Relaxed crystal structures

CaTa2Ni4 (I4/mmm), relaxed in r2SCAN:
{"group": "I4/mmm", "cell": {"a": 3.15, "c": 21.284}, "sites": [["Ca", "2a", 0, 0, 0], ["Ta", "4e", 0, 0, 0.2929], ["Ni", "4e", 0, 0, 0.1461], ["Ni", "4e", 0, 0, 0.4103]]}

CaTa2Ni4 (I4/mmm), relaxed in r2SCAN:
{"group": "I4/mmm", "cell": {"a": 3.149, "c": 21.544}, "sites": [["Ca", "2a", 0, 0, 0], ["Ni", "4e", 0, 0, 0.3989], ["Ta", "4e", 0, 0, 0.1588], ["Ni", "4e", 0, 0, 0.2795]]}

CaTa2Ni4 (P4/mmm), relaxed in r2SCAN:
{"group": "P4/mmm", "cell": {"a": 4.454, "c": 65.324}, "sites": [["Ta", "2f", 0, 0.5, 0], ["Ni", "2g", 0, 0, 0.0199], ["Ni", "2h", 0.5, 0.5, 0.0199], ["Ni", "4i", 0, 0.5, 0.0399], ["Ta", "2g", 0, 0, 0.0599], ["Ta", "2h", 0.5, 0.5, 0.0599], ["Ni", "4i", 0, 0.5, 0.0798], ["Ni", "2g", 0, 0, 0.0998], ["Ni", "2h", 0.5, 0.5, 0.0998], ["Ta", "4i", 0, 0.5, 0.1197], ["Ni", "2g", 0, 0, 0.1396], ["Ni", "2h", 0.5, 0.5, 0.1396], ["Ni", "4i", 0, 0.5, 0.1596], ["Ta", "2g", 0, 0, 0.1795], ["Ta", "2h", 0.5, 0.5, 0.1795], ["Ni", "4i", 0, 0.5, 0.1995], ["Ni", "2g", 0, 0, 0.2195], ["Ni", "2h", 0.5, 0.5, 0.2195], ["Ta", "4i", 0, 0.5, 0.2393], ["Ni", "2g", 0, 0, 0.2593], ["Ni", "2h", 0.5, 0.5, 0.2596], ["Ni", "4i", 0, 0.5, 0.2791], ["Ta", "2g", 0, 0, 0.2984], ["Ta", "2h", 0.5, 0.5, 0.3], ["Ni", "4i", 0, 0.5, 0.3187], ["Ca", "2g", 0, 0, 0.3464], ["Ca", "2h", 0.5, 0.5, 0.3566], ["Ca", "2g", 0, 0, 0.4008], ["Ca", "2h", 0.5, 0.5, 0.4347], ["Ca", "2g", 0, 0, 0.4668], ["Ca", "1d", 0.5, 0.5, 0.5]]}

CaTa2Ni4 (C2/m), relaxed in r2SCAN:
{"group": "C2/m", "cell": {"a": 8.293, "b": 3.291, "c": 95.445, "beta": 90.87}, "sites": [["Ta", "4i", 0.0681, 0, 0.0149], ["Ta", "4i", 0.2043, 0, 0.0447], ["Ta", "4i", 0.3405, 0, 0.0745], ["Ta", "4i", 0.4767, 0, 0.1043], ["Ta", "4i", 0.6129, 0, 0.1341], ["Ta", "4i", 0.7491, 0, 0.1639], ["Ta", "4i", 0.8853, 0, 0.1937], ["Ta", "4i", 0.0216, 0, 0.2235], ["Ta", "4i", 0.1578, 0, 0.2533], ["Ta", "4i", 0.2943, 0, 0.283], ["Ta", "4i", 0.427, 0, 0.313], ["Ni", "4i", 0.3559, 0, 0.005], ["Ni", "4i", 0.7803, 0, 0.0248], ["Ni", "4i", 0.4921, 0, 0.0348], ["Ni", "4i", 0.9165, 0, 0.0546], ["Ni", "4i", 0.6284, 0, 0.0646], ["Ni", "4i", 0.0527, 0, 0.0844], ["Ni", "4i", 0.7645, 0, 0.0944], ["Ni", "4i", 0.1889, 0, 0.1142], ["Ni", "4i", 0.9007, 0, 0.1241], ["Ni", "4i", 0.3251, 0, 0.144], ["Ni", "4i", 0.0369, 0, 0.1539], ["Ni", "4i", 0.4614, 0, 0.1738], ["Ni", "4i", 0.1732, 0, 0.1838], ["Ni", "4i", 0.5975, 0, 0.2036], ["Ni", "4i", 0.3095, 0, 0.2136], ["Ni", "4i", 0.7336, 0, 0.2334], ["Ni", "4i", 0.4454, 0, 0.2434], ["Ni", "4i", 0.87, 0, 0.2633], ["Ni", "4i", 0.5811, 0, 0.2731], ["Ni", "4i", 0.0057, 0, 0.2933], ["Ni", "4i", 0.7177, 0, 0.3025], ["Ni", "4i", 0.1287, 0, 0.3205], ["Ca", "4i", 0.773, 0, 0.3413], ["Ca", "4i", 0.5194, 0, 0.3753], ["Ca", "4i", 0.2629, 0, 0.4065], ["Ca", "4i", 0.0078, 0, 0.4376], ["Ca", "4i", 0.7534, 0, 0.4688], ["Ca", "2d", 0.5, 0, 0.5]]}

CaTa2Ni4 (I4/mmm), relaxed in r2SCAN:
{"group": "I4/mmm", "cell": {"a": 6.384, "c": 5.224}, "sites": [["Ca", "2a", 0, 0, 0], ["Ta", "4d", 0, 0.5, 0.25], ["Ni", "8h", 0.3086, 0.3086, 0]]}

CaTa2Ni4 (I4/mmm), relaxed in r2SCAN:
{"group": "I4/mmm", "cell": {"a": 3.17, "c": 65.458}, "sites": [["Ca", "2a", 0, 0, 0], ["Ca", "4e", 0, 0, 0.4491], ["Ta", "4e", 0, 0, 0.1609], ["Ta", "4e", 0, 0, 0.2797], ["Ta", "4e", 0, 0, 0.3985], ["Ni", "4e", 0, 0, 0.0822], ["Ni", "4e", 0, 0, 0.1213], ["Ni", "4e", 0, 0, 0.2005], ["Ni", "4e", 0, 0, 0.24], ["Ni", "4e", 0, 0, 0.3194], ["Ni", "4e", 0, 0, 0.359]]}
